Relaxed structures from a DFT study of S substituting for Ni at the coincidence interface of NiAl(110) with two sheets of graphene

They can include metastable forms and reference structures, such as a clean host or a free molecule. Learned potentials proposed many of the starting structures, and made any amorphous part.

A periodic cell (Al64Ni63S), relaxed in r2SCAN+rVV10:
128
Lattice="11.4287 0 0 0 11.4287 0 0 0 11.4287" pbc="T T T"
S 0.006 0 0.002
Ni 2.951 0 0.003
Ni 5.721 0 0.002
Ni 8.493 0.001 0.002
Ni 2.837 2.831 0.003
Ni 8.608 2.83 0.002
Ni 0.008 2.944 0.003
Ni 5.723 2.859 0.002
Ni 0.008 5.715 0.002
Ni 2.866 5.714 0.002
Ni 5.723 5.715 0.002
Ni 8.578 5.716 0.002
Ni 0.008 8.486 0.002
Ni 2.837 8.6 0.003
Ni 5.722 8.57 0.003
Ni 8.608 8.598 0.001
Al 4.306 1.439 1.44
Al 7.139 1.438 1.441
Al 1.447 4.298 1.442
Al 4.292 4.285 1.425
Al 7.152 4.285 1.425
Al 9.998 4.298 1.441
Al 1.446 7.131 1.441
Al 4.292 7.144 1.425
Al 7.153 7.145 1.425
Al 9.999 7.132 1.442
Al 4.306 9.991 1.442
Al 7.139 9.99 1.439
Al 1.477 1.468 1.47
Al 9.969 1.47 1.472
Al 1.477 9.962 1.472
Al 9.968 9.959 1.47
Ni 2.838 0.001 2.831
Ni 8.606 0 2.832
Ni 0.009 2.83 2.832
Ni 0.009 8.599 2.832
Ni 0.009 0 2.945
Ni 5.722 0.001 2.861
Ni 2.891 2.884 2.886
Ni 5.722 2.867 2.869
Ni 8.553 2.883 2.887
Ni 0.008 5.714 2.862
Ni 2.874 5.714 2.87
Ni 5.722 5.715 2.853
Ni 8.57 5.715 2.87
Ni 2.891 8.545 2.886
Ni 8.552 8.547 2.887
Ni 5.722 8.562 2.868
Al 1.446 1.438 4.3
Al 4.293 1.423 4.287
Al 7.152 1.423 4.287
Al 9.999 1.438 4.3
Al 1.431 4.284 4.287
Al 4.301 4.294 4.296
Al 7.143 4.294 4.296
Al 10.014 4.284 4.286
Al 1.431 7.145 4.286
Al 4.302 7.135 4.296
Al 7.143 7.136 4.296
Al 10.013 7.146 4.286
Al 1.447 9.992 4.3
Al 4.292 10.006 4.286
Al 7.152 10.006 4.286
Al 9.999 9.992 4.3
Ni 0.008 0 5.717
Ni 2.867 0.001 5.716
Ni 5.722 0 5.717
Ni 8.577 0 5.717
Ni 0.007 2.859 5.717
Ni 2.874 2.866 5.716
Ni 5.722 2.851 5.716
Ni 8.57 2.867 5.717
Ni 0.008 5.715 5.717
Ni 2.858 5.715 5.717
Ni 5.722 5.715 5.717
Ni 8.587 5.714 5.716
Ni 0.009 8.571 5.716
Ni 2.874 8.563 5.716
Ni 5.722 8.579 5.717
Ni 8.571 8.564 5.717
Al 1.446 1.437 7.134
Al 4.293 1.423 7.147
Al 7.152 1.423 7.147
Al 9.998 1.438 7.133
Al 1.431 4.284 7.147
Al 4.301 4.293 7.137
Al 7.143 4.294 7.137
Al 10.014 4.285 7.147
Al 1.43 7.145 7.147
Al 4.302 7.135 7.138
Al 7.143 7.135 7.137
Al 10.014 7.145 7.146
Al 1.445 9.992 7.133
Al 4.292 10.007 7.146
Al 7.152 10.006 7.147
Al 9.999 9.992 7.133
Ni 0.007 0 8.488
Ni 2.892 2.882 8.546
Ni 8.553 2.885 8.547
Ni 2.892 8.547 8.547
Ni 8.553 8.546 8.546
Ni 2.838 0.001 8.601
Ni 5.723 0 8.572
Ni 8.607 0 8.602
Ni 0.007 2.83 8.601
Ni 5.723 2.867 8.565
Ni 0.008 5.715 8.572
Ni 2.874 5.714 8.563
Ni 5.722 5.715 8.581
Ni 8.57 5.715 8.563
Ni 0.007 8.599 8.601
Ni 5.722 8.562 8.564
Al 4.306 1.439 9.994
Al 7.139 1.438 9.991
Al 1.477 1.471 9.963
Al 9.968 1.468 9.961
Al 1.446 4.298 9.991
Al 4.292 4.285 10.008
Al 7.152 4.285 10.008
Al 9.999 4.299 9.992
Al 1.447 7.131 9.993
Al 4.292 7.144 10.008
Al 7.152 7.145 10.008
Al 9.998 7.132 9.992
Al 1.476 9.96 9.962
Al 4.306 9.991 9.992
Al 7.139 9.991 9.993
Al 9.967 9.961 9.963

A periodic cell (Al54C80Ni53S), relaxed in r2SCAN+rVV10 with the first 58 atoms held:
188
Lattice="8.5725 0 0 0 12.1234 0 -4.1205 0 20.717" pbc="T T T"
C -2.242 1.199 15.523
C -0.816 1.199 15.523
C 2.044 1.199 15.521
C 3.47 1.199 15.521
C -2.959 2.412 15.52
C -0.099 2.412 15.523
C 1.327 2.412 15.523
C 4.187 2.412 15.52
C -2.242 3.624 15.518
C -0.817 3.624 15.521
C 2.045 3.624 15.52
C 3.47 3.624 15.517
C -2.959 4.836 15.518
C -0.098 4.836 15.52
C 1.327 4.836 15.518
C 4.188 4.836 15.517
C -2.242 6.049 15.521
C -0.816 6.049 15.519
C 2.044 6.049 15.517
C 3.47 6.049 15.518
C -2.959 7.262 15.518
C -0.098 7.261 15.52
C 1.327 7.261 15.518
C 4.188 7.262 15.517
C -2.242 8.473 15.518
C -0.817 8.473 15.521
C 2.045 8.473 15.52
C 3.47 8.473 15.517
C -2.959 9.685 15.52
C -0.099 9.686 15.523
C 1.327 9.686 15.523
C 4.187 9.686 15.52
C -2.242 10.898 15.523
C -0.816 10.898 15.523
C 2.044 10.899 15.521
C 3.47 10.899 15.521
C -2.96 12.11 15.522
C -0.098 12.11 15.523
C 1.327 12.11 15.521
C 4.188 12.11 15.52
Al -2.02 2.006 19.077
Al 0.838 2.009 19.075
Al 3.696 2.007 19.075
Al -2.019 6.049 19.073
Al 0.839 6.049 19.079
Al 3.695 6.049 19.073
Al -2.02 10.091 19.077
Al 0.838 10.088 19.075
Al 3.696 10.09 19.075
Ni -3.449 4.03 19.255
Ni -0.593 4.028 19.253
Ni 2.267 4.027 19.254
Ni -3.449 8.068 19.255
Ni -0.593 8.07 19.253
Ni 2.267 8.07 19.254
Ni -3.45 12.11 19.255
Ni -0.588 12.11 19.254
Ni 2.263 12.11 19.255
Al 2.101 4.027 0.443
Al 4.958 4.029 0.443
Al 7.815 4.028 0.443
Al 2.101 8.07 0.443
Al 4.958 8.068 0.444
Al 7.815 8.069 0.443
Al 2.101 12.11 0.45
Al 4.957 12.11 0.448
Al 7.817 12.11 0.449
Ni 0.672 2.006 0.463
Ni 3.53 2.008 0.464
Ni 6.387 2.007 0.466
Ni 0.672 6.048 0.472
Ni 3.529 6.048 0.471
Ni 6.388 6.049 0.473
Ni 0.672 10.091 0.463
Ni 3.53 10.089 0.464
Ni 6.387 10.09 0.466
Ni 0.672 4.028 2.445
Ni 3.527 4.033 2.448
Ni 0.671 8.069 2.445
Ni 3.527 8.063 2.448
Al 2.103 2.006 2.471
Al 4.955 2.009 2.47
Al 7.817 2.005 2.47
Ni 6.39 4.027 2.452
Al 2.092 6.048 2.48
Al 4.962 6.048 2.482
Al 7.822 6.048 2.481
Ni 6.39 8.069 2.452
Al 2.103 10.091 2.471
Al 4.956 10.087 2.47
Al 7.817 10.092 2.47
Ni 0.674 12.11 2.475
Ni 3.532 12.11 2.463
Ni 6.383 12.11 2.456
Ni 0.677 2.012 4.496
Ni 3.532 2.007 4.501
Ni 6.382 2.008 4.486
Al -0.756 4.027 4.471
Al 2.106 4.026 4.471
Al 4.955 4.031 4.473
Ni 0.669 6.048 4.543
Ni 3.507 6.048 4.494
Ni 6.415 6.048 4.511
Al -0.756 8.069 4.472
Al 2.106 8.07 4.471
Al 4.955 8.065 4.473
Ni 0.677 10.084 4.495
Ni 3.532 10.089 4.501
Ni 6.382 10.088 4.486
Al -0.759 12.109 4.486
Al 2.103 12.11 4.49
Al 4.959 12.11 4.486
Al 4.952 6.048 6.45
Al -0.766 1.998 6.494
Al 2.102 1.986 6.502
Al 4.964 2.014 6.504
Ni 0.681 3.996 6.453
Ni 3.513 4.032 6.495
Ni 6.391 4.037 6.466
Ni 0.681 8.1 6.454
Ni 3.513 8.063 6.495
Ni 6.391 8.058 6.466
Al -0.766 10.097 6.493
Al 2.102 10.11 6.502
Al 4.964 10.082 6.504
Ni 0.663 12.109 6.516
Ni 3.542 12.11 6.511
Ni 6.383 12.109 6.493
Al -0.708 6.048 6.594
Al 2.084 6.048 6.565
Ni 0.65 2.042 8.417
Ni 3.538 1.992 8.418
Ni 6.388 1.987 8.419
Ni 6.291 6.047 8.377
Ni 0.65 10.053 8.416
Ni 3.539 10.104 8.418
Ni 6.388 10.108 8.42
Al -0.793 4.033 8.531
Al 2.103 3.966 8.537
Ni 3.709 6.048 8.454
Al -0.793 8.063 8.531
Al 2.103 8.129 8.536
Al 4.983 3.982 8.618
Al 4.984 8.113 8.62
Al -0.748 12.109 8.614
Al 2.083 12.109 8.616
Al 4.962 12.109 8.616
S 1.773 6.049 9.524
C -1.543 0.03 12.158
C 1.318 0.03 12.158
C 2.743 0.03 12.156
C 5.604 0.03 12.158
C -0.825 1.243 12.172
C 0.6 1.243 12.173
C 3.461 1.243 12.171
C 4.886 1.243 12.17
C -1.544 2.455 12.199
C 1.319 2.455 12.217
C 2.742 2.455 12.214
C 5.605 2.455 12.198
C -0.825 3.667 12.249
C 4.886 3.667 12.24
C -0.825 8.516 12.245
C 4.886 8.515 12.237
C -1.544 9.727 12.197
C 1.319 9.728 12.212
C 2.742 9.728 12.21
C 5.605 9.727 12.195
C -0.825 10.94 12.17
C 0.6 10.939 12.171
C 3.461 10.939 12.17
C 4.886 10.94 12.168
C 0.6 3.667 12.272
C 3.46 3.668 12.262
C -1.544 4.879 12.277
C 1.318 4.878 12.348
C 2.743 4.878 12.335
C 5.604 4.879 12.272
C -0.824 6.091 12.312
C 3.462 6.091 12.339
C 4.885 6.091 12.298
C -1.544 7.303 12.275
C 1.317 7.305 12.342
C 2.743 7.304 12.33
C 5.604 7.303 12.27
C 0.6 8.515 12.267
C 3.46 8.515 12.257
C 0.598 6.091 12.361

A periodic cell (Al54C80Ni53S), relaxed in r2SCAN+rVV10 with the first 58 atoms held:
188
Lattice="8.5725 0 0 0 12.1234 0 -4.1205 0 20.717" pbc="T T T"
C -2.242 1.199 15.523
C -0.816 1.199 15.523
C 2.044 1.199 15.521
C 3.47 1.199 15.521
C -2.959 2.412 15.52
C -0.099 2.412 15.523
C 1.327 2.412 15.523
C 4.187 2.412 15.52
C -2.242 3.624 15.518
C -0.817 3.624 15.521
C 2.045 3.624 15.52
C 3.47 3.624 15.517
C -2.959 4.836 15.518
C -0.098 4.836 15.52
C 1.327 4.836 15.518
C 4.188 4.836 15.517
C -2.242 6.049 15.521
C -0.816 6.049 15.519
C 2.044 6.049 15.517
C 3.47 6.049 15.518
C -2.959 7.262 15.518
C -0.098 7.261 15.52
C 1.327 7.261 15.518
C 4.188 7.262 15.517
C -2.242 8.473 15.518
C -0.817 8.473 15.521
C 2.045 8.473 15.52
C 3.47 8.473 15.517
C -2.959 9.685 15.52
C -0.099 9.686 15.523
C 1.327 9.686 15.523
C 4.187 9.686 15.52
C -2.242 10.898 15.523
C -0.816 10.898 15.523
C 2.044 10.899 15.521
C 3.47 10.899 15.521
C -2.96 12.11 15.522
C -0.098 12.11 15.523
C 1.327 12.11 15.521
C 4.188 12.11 15.52
Al -2.02 2.006 19.077
Al 0.838 2.009 19.075
Al 3.696 2.007 19.075
Al -2.019 6.049 19.073
Al 0.839 6.049 19.079
Al 3.695 6.049 19.073
Al -2.02 10.091 19.077
Al 0.838 10.088 19.075
Al 3.696 10.09 19.075
Ni -3.449 4.03 19.255
Ni -0.593 4.028 19.253
Ni 2.267 4.027 19.254
Ni -3.449 8.068 19.255
Ni -0.593 8.07 19.253
Ni 2.267 8.07 19.254
Ni -3.45 12.11 19.255
Ni -0.588 12.11 19.254
Ni 2.263 12.11 19.255
Al 2.102 4.027 0.449
Al 4.957 4.028 0.449
Al 7.814 4.027 0.447
Al 2.1 8.069 0.443
Al 4.958 8.068 0.443
Al 7.816 8.069 0.445
Al 2.1 12.11 0.443
Al 4.958 12.11 0.445
Al 7.815 12.109 0.445
Ni 0.671 2.007 0.466
Ni 3.53 2.008 0.463
Ni 6.386 2.007 0.465
Ni 0.672 6.048 0.465
Ni 3.529 6.047 0.463
Ni 6.387 6.049 0.464
Ni 0.672 10.09 0.474
Ni 3.529 10.089 0.474
Ni 6.387 10.089 0.472
Ni 3.529 8.068 2.446
Ni 6.383 8.073 2.449
Ni 3.528 12.109 2.446
Ni 6.384 12.104 2.45
Al 2.101 2.008 2.47
Al 4.96 2.007 2.471
Al 7.812 2.004 2.47
Ni 0.667 4.027 2.455
Ni 3.53 4.027 2.475
Ni 6.389 4.027 2.461
Al 2.101 6.045 2.47
Al 4.959 6.046 2.47
Al 7.813 6.049 2.47
Ni 0.674 8.068 2.453
Al 2.106 10.088 2.483
Al 4.95 10.088 2.482
Al 7.818 10.088 2.483
Ni 0.674 12.109 2.453
Ni 0.666 2.003 4.486
Ni 3.533 1.999 4.495
Ni 6.389 2.004 4.501
Al -0.757 4.025 4.485
Al 2.097 4.025 4.486
Al 4.96 4.025 4.49
Ni 0.667 6.047 4.485
Ni 3.532 6.05 4.495
Ni 6.388 6.045 4.499
Al -0.761 8.07 4.474
Al 2.1 8.066 4.471
Al 4.962 8.064 4.472
Ni 0.698 10.087 4.512
Ni 3.526 10.087 4.548
Ni 6.364 10.086 4.497
Al -0.761 12.104 4.475
Al 2.1 12.108 4.472
Al 4.962 12.109 4.473
Ni 3.537 0.016 6.454
Al -0.751 1.997 6.504
Al 2.089 2.013 6.493
Al 4.959 2.026 6.503
Ni 0.666 4.025 6.494
Ni 3.519 4.024 6.515
Ni 6.399 4.025 6.51
Al 2.09 6.036 6.495
Al 4.958 6.024 6.501
Al -0.751 6.053 6.502
Ni 3.536 8.034 6.452
Ni 0.676 8.076 6.466
Ni 6.368 8.071 6.496
Al -0.765 10.086 6.457
Ni 0.676 12.096 6.466
Ni 6.368 12.101 6.497
Al 2.147 10.086 6.596
Al 4.939 10.086 6.572
Ni 0.673 2.026 8.421
Ni 3.503 1.969 8.415
Ni 6.398 2.02 8.418
Ni 0.668 6.023 8.421
Ni 6.397 6.03 8.415
Ni 3.507 6.081 8.417
Ni 0.578 10.086 8.383
Al 4.961 0.053 8.54
Al 4.962 8 8.538
Al 2.062 8.068 8.531
Ni 6.563 10.086 8.463
Al 2.063 12.102 8.533
Al -0.732 0.028 8.616
Al -0.757 4.024 8.619
Al 2.11 4.027 8.613
Al 4.94 4.024 8.615
Al -0.732 8.022 8.617
S 4.609 10.089 9.505
C -0.852 1.179 12.211
C 0.573 1.179 12.204
C 3.435 1.18 12.226
C 4.859 1.179 12.233
C -1.571 2.391 12.179
C 1.292 2.391 12.175
C 2.716 2.391 12.179
C 5.578 2.39 12.184
C -0.852 3.604 12.158
C 0.573 3.604 12.158
C 3.434 3.604 12.161
C 4.859 3.604 12.16
C -1.57 4.817 12.165
C 1.291 4.817 12.161
C 2.716 4.817 12.162
C 5.577 4.818 12.167
C -0.851 6.03 12.19
C 0.573 6.03 12.182
C 3.435 6.03 12.192
C 4.859 6.03 12.198
C -1.57 7.241 12.235
C 1.292 7.242 12.218
C 2.717 7.242 12.228
C 5.578 7.242 12.249
C 1.291 12.09 12.245
C -0.852 8.454 12.267
C 0.573 8.454 12.252
C 3.435 8.454 12.294
C 4.86 8.453 12.319
C -1.571 9.666 12.317
C 1.292 9.666 12.279
C 2.716 9.666 12.313
C -0.852 10.878 12.288
C 0.572 10.878 12.271
C 3.435 10.879 12.34
C -1.571 12.09 12.266
C 2.716 12.09 12.269
C 5.577 12.09 12.297
C 5.58 9.666 12.367
C 4.86 10.88 12.368

A periodic cell (Al54C80Ni53S), relaxed in r2SCAN+rVV10 with the first 58 atoms held:
188
Lattice="8.5725 0 0 0 12.1234 0 -4.1205 0 20.717" pbc="T T T"
C -2.242 1.199 15.523
C -0.816 1.199 15.523
C 2.044 1.199 15.521
C 3.47 1.199 15.521
C -2.959 2.412 15.52
C -0.099 2.412 15.523
C 1.327 2.412 15.523
C 4.187 2.412 15.52
C -2.242 3.624 15.518
C -0.817 3.624 15.521
C 2.045 3.624 15.52
C 3.47 3.624 15.517
C -2.959 4.836 15.518
C -0.098 4.836 15.52
C 1.327 4.836 15.518
C 4.188 4.836 15.517
C -2.242 6.049 15.521
C -0.816 6.049 15.519
C 2.044 6.049 15.517
C 3.47 6.049 15.518
C -2.959 7.262 15.518
C -0.098 7.261 15.52
C 1.327 7.261 15.518
C 4.188 7.262 15.517
C -2.242 8.473 15.518
C -0.817 8.473 15.521
C 2.045 8.473 15.52
C 3.47 8.473 15.517
C -2.959 9.685 15.52
C -0.099 9.686 15.523
C 1.327 9.686 15.523
C 4.187 9.686 15.52
C -2.242 10.898 15.523
C -0.816 10.898 15.523
C 2.044 10.899 15.521
C 3.47 10.899 15.521
C -2.96 12.11 15.522
C -0.098 12.11 15.523
C 1.327 12.11 15.521
C 4.188 12.11 15.52
Al -2.02 2.006 19.077
Al 0.838 2.009 19.075
Al 3.696 2.007 19.075
Al -2.019 6.049 19.073
Al 0.839 6.049 19.079
Al 3.695 6.049 19.073
Al -2.02 10.091 19.077
Al 0.838 10.088 19.075
Al 3.696 10.09 19.075
Ni -3.449 4.03 19.255
Ni -0.593 4.028 19.253
Ni 2.267 4.027 19.254
Ni -3.449 8.068 19.255
Ni -0.593 8.07 19.253
Ni 2.267 8.07 19.254
Ni -3.45 12.11 19.255
Ni -0.588 12.11 19.254
Ni 2.263 12.11 19.255
Al 4.957 4.028 0.446
Al 7.817 4.028 0.449
Al 2.101 8.069 0.444
Al 4.958 8.07 0.444
Al 7.815 8.069 0.444
Al 2.101 12.111 0.443
Al 4.958 12.11 0.446
Al 7.814 12.11 0.443
Ni 0.672 2.008 0.463
Ni 3.529 2.007 0.464
Ni 6.387 2.008 0.466
Al 2.1 4.028 0.45
Ni 0.673 6.047 0.463
Ni 3.528 6.049 0.464
Ni 6.387 6.048 0.466
Ni 0.671 10.09 0.474
Ni 3.53 10.09 0.473
Ni 6.387 10.09 0.474
Ni 0.672 8.07 2.446
Ni 3.526 8.074 2.45
Ni 0.672 12.11 2.446
Ni 3.527 12.105 2.45
Al 2.103 2.009 2.471
Al 4.955 2.006 2.47
Al 7.817 2.01 2.47
Ni 0.674 4.028 2.476
Ni 3.532 4.028 2.462
Ni 6.383 4.028 2.455
Al 2.102 6.047 2.471
Al 7.817 6.046 2.47
Al 4.955 6.05 2.47
Ni 6.39 8.069 2.453
Al 2.092 10.09 2.482
Al 4.961 10.089 2.485
Al 7.821 10.089 2.483
Ni 6.39 12.11 2.454
Ni 0.676 2.002 4.495
Ni 3.532 2.007 4.5
Ni 6.382 2.006 4.486
Al -0.76 4.027 4.486
Al 2.103 4.028 4.491
Al 4.959 4.028 4.486
Ni 3.531 6.048 4.501
Ni 6.382 6.049 4.485
Ni 0.677 6.053 4.497
Al -0.756 8.068 4.473
Al 2.105 8.066 4.474
Al 4.954 8.073 4.474
Ni 0.67 10.09 4.548
Ni 3.504 10.089 4.499
Ni 6.415 10.089 4.513
Al -0.756 12.11 4.473
Al 2.106 12.112 4.473
Al 4.954 12.106 4.474
Ni 0.681 0.019 6.454
Al -0.767 2.015 6.494
Al 2.102 2.029 6.502
Al 4.965 1.999 6.504
Ni 0.661 4.027 6.517
Ni 3.543 4.028 6.511
Ni 6.383 4.027 6.494
Al -0.767 6.039 6.493
Al 2.102 6.026 6.504
Al 4.965 6.055 6.503
Ni 0.681 8.036 6.456
Ni 3.511 8.073 6.498
Ni 6.391 8.079 6.467
Al 4.951 10.089 6.453
Ni 3.512 12.104 6.497
Ni 6.391 12.099 6.467
Al -0.709 10.089 6.595
Al 2.08 10.089 6.576
Ni 0.65 1.97 8.417
Ni 3.54 2.021 8.417
Ni 6.388 2.03 8.421
Ni 3.544 6.032 8.419
Ni 6.388 6.025 8.419
Ni 0.645 6.083 8.418
Ni 6.291 10.088 8.378
Al 2.106 0.054 8.542
Al 2.106 7.997 8.544
Al -0.794 8.073 8.533
Ni 3.712 10.091 8.458
Al -0.794 12.105 8.531
Al 4.988 0.032 8.619
Al -0.746 4.026 8.619
Al 2.084 4.029 8.611
Al 4.96 4.026 8.619
Al 4.986 8.023 8.62
S 1.763 10.087 9.507
C 3.443 1.15 12.219
C -0.843 1.151 12.217
C 0.581 1.15 12.223
C 4.868 1.151 12.211
C -1.562 2.362 12.176
C 1.3 2.362 12.182
C 2.724 2.362 12.181
C 5.587 2.362 12.176
C -0.843 3.575 12.158
C 0.582 3.575 12.159
C 3.443 3.575 12.159
C 4.868 3.575 12.157
C -1.561 4.789 12.161
C 1.3 4.789 12.161
C 2.725 4.789 12.161
C 5.586 4.789 12.161
C -0.843 6.001 12.187
C 0.581 6.002 12.188
C 3.444 6.002 12.187
C 4.867 6.001 12.185
C -1.561 7.213 12.219
C 1.3 7.213 12.243
C 2.725 7.213 12.24
C 5.586 7.213 12.218
C 5.586 12.062 12.246
C -0.843 8.425 12.269
C 0.582 8.425 12.306
C 3.443 8.426 12.296
C 4.868 8.426 12.262
C -1.562 9.638 12.283
C 5.587 9.638 12.28
C -0.842 10.85 12.296
C 0.58 10.85 12.343
C 3.444 10.849 12.327
C 4.867 10.849 12.287
C -1.562 12.062 12.25
C 1.299 12.062 12.289
C 2.725 12.061 12.282
C 1.299 9.636 12.374
C 2.726 9.637 12.363

A periodic cell (Al54C80Ni53S), relaxed in r2SCAN+rVV10 with the first 58 atoms held:
188
Lattice="8.5725 0 0 0 12.1234 0 -4.1205 0 20.717" pbc="T T T"
C -2.242 1.199 15.523
C -0.816 1.199 15.523
C 2.044 1.199 15.521
C 3.47 1.199 15.521
C -2.959 2.412 15.52
C -0.099 2.412 15.523
C 1.327 2.412 15.523
C 4.187 2.412 15.52
C -2.242 3.624 15.518
C -0.817 3.624 15.521
C 2.045 3.624 15.52
C 3.47 3.624 15.517
C -2.959 4.836 15.518
C -0.098 4.836 15.52
C 1.327 4.836 15.518
C 4.188 4.836 15.517
C -2.242 6.049 15.521
C -0.816 6.049 15.519
C 2.044 6.049 15.517
C 3.47 6.049 15.518
C -2.959 7.262 15.518
C -0.098 7.261 15.52
C 1.327 7.261 15.518
C 4.188 7.262 15.517
C -2.242 8.473 15.518
C -0.817 8.473 15.521
C 2.045 8.473 15.52
C 3.47 8.473 15.517
C -2.959 9.685 15.52
C -0.099 9.686 15.523
C 1.327 9.686 15.523
C 4.187 9.686 15.52
C -2.242 10.898 15.523
C -0.816 10.898 15.523
C 2.044 10.899 15.521
C 3.47 10.899 15.521
C -2.96 12.11 15.522
C -0.098 12.11 15.523
C 1.327 12.11 15.521
C 4.188 12.11 15.52
Al -2.02 2.006 19.077
Al 0.838 2.009 19.075
Al 3.696 2.007 19.075
Al -2.019 6.049 19.073
Al 0.839 6.049 19.079
Al 3.695 6.049 19.073
Al -2.02 10.091 19.077
Al 0.838 10.088 19.075
Al 3.696 10.09 19.075
Ni -3.449 4.03 19.255
Ni -0.593 4.028 19.253
Ni 2.267 4.027 19.254
Ni -3.449 8.068 19.255
Ni -0.593 8.07 19.253
Ni 2.267 8.07 19.254
Ni -3.45 12.11 19.255
Ni -0.588 12.11 19.254
Ni 2.263 12.11 19.255
Al 2.099 4.028 0.447
Al 4.959 4.028 0.448
Al 2.101 8.07 0.445
Al 4.957 8.069 0.443
Al 7.816 8.069 0.444
Al 2.101 12.11 0.444
Al 4.957 12.11 0.445
Al 7.815 12.111 0.444
Ni 0.671 2.007 0.465
Ni 3.53 2.008 0.466
Ni 6.387 2.009 0.463
Al 7.815 4.028 0.45
Ni 0.672 6.049 0.464
Ni 3.528 6.048 0.465
Ni 6.388 6.047 0.463
Ni 0.672 10.09 0.472
Ni 3.53 10.09 0.474
Ni 6.386 10.089 0.474
Ni 0.669 8.075 2.45
Ni 6.386 8.069 2.446
Ni 0.669 12.105 2.45
Ni 6.386 12.11 2.447
Al 2.097 2.006 2.47
Al 4.959 2.01 2.471
Al 7.817 2.009 2.471
Ni 0.674 4.028 2.462
Ni 3.525 4.028 2.455
Ni 6.388 4.029 2.475
Al 4.959 6.046 2.47
Al 7.818 6.047 2.471
Al 2.097 6.051 2.47
Ni 3.532 8.069 2.453
Al 2.103 10.09 2.484
Al 4.964 10.09 2.483
Al 7.807 10.09 2.482
Ni 3.532 12.111 2.453
Ni 0.674 2.007 4.5
Ni 3.524 2.006 4.485
Ni 6.391 2.002 4.496
Al -0.755 4.028 4.49
Al 2.101 4.028 4.486
Al 4.955 4.028 4.486
Ni 0.674 6.048 4.5
Ni 3.524 6.05 4.486
Ni 6.39 6.053 4.495
Al -0.753 8.067 4.472
Al 2.096 8.073 4.474
Al 4.958 8.069 4.472
Ni 0.648 10.089 4.498
Ni 3.556 10.09 4.512
Ni 6.384 10.09 4.547
Al -0.753 12.112 4.473
Al 2.096 12.106 4.474
Al 4.958 12.111 4.473
Ni 6.395 0.019 6.456
Al -0.756 2.029 6.503
Al 2.106 2 6.503
Al 4.947 2.016 6.494
Ni 0.683 4.028 6.51
Ni 3.525 4.028 6.494
Ni 6.377 4.027 6.516
Al -0.756 6.027 6.501
Al 4.948 6.039 6.493
Al 2.106 6.056 6.505
Ni 6.394 8.037 6.454
Ni 0.653 8.074 6.496
Ni 3.534 8.079 6.466
Al 2.094 10.089 6.454
Ni 0.655 12.105 6.497
Ni 3.532 12.1 6.466
Al -0.776 10.09 6.572
Al 5.005 10.09 6.596
Ni 0.685 2.022 8.418
Ni 3.527 2.029 8.42
Ni 6.362 1.973 8.417
Ni 0.678 6.033 8.419
Ni 3.533 6.026 8.421
Ni 6.363 6.083 8.414
Ni 3.432 10.089 8.382
Al -0.754 0.055 8.539
Al -0.755 8.004 8.538
Al 4.92 8.074 8.532
Ni 0.852 10.088 8.459
Al 4.92 12.106 8.533
Al 2.127 0.031 8.622
Al -0.775 4.026 8.614
Al 2.102 4.03 8.614
Al 4.968 4.027 8.618
Al 2.127 8.021 8.616
S -1.092 10.09 9.51
C -0.901 1.208 12.236
C 0.523 1.209 12.226
C 3.385 1.208 12.203
C 4.809 1.208 12.211
C -1.621 2.42 12.185
C 1.242 2.42 12.18
C 2.666 2.42 12.175
C 5.528 2.42 12.181
C -0.902 3.633 12.161
C 0.523 3.633 12.162
C 3.384 3.633 12.159
C 4.809 3.633 12.158
C -1.62 4.847 12.167
C 1.241 4.846 12.162
C 2.666 4.846 12.159
C 5.528 4.847 12.166
C -0.901 6.059 12.2
C 0.522 6.059 12.191
C 3.385 6.059 12.179
C 4.809 6.059 12.188
C 1.241 7.271 12.226
C 2.666 7.271 12.213
C 5.527 7.27 12.238
C 2.666 12.119 12.239
C -1.62 7.271 12.254
C -0.902 8.482 12.326
C 0.522 8.483 12.292
C 3.384 8.483 12.25
C 4.809 8.483 12.269
C 1.241 9.696 12.306
C 2.665 9.695 12.275
C 5.529 9.695 12.327
C 0.523 10.908 12.331
C 3.385 10.907 12.267
C 4.809 10.907 12.288
C -1.619 12.12 12.301
C 1.241 12.119 12.264
C 5.528 12.12 12.268
C -1.621 9.694 12.379
C -0.901 10.909 12.373
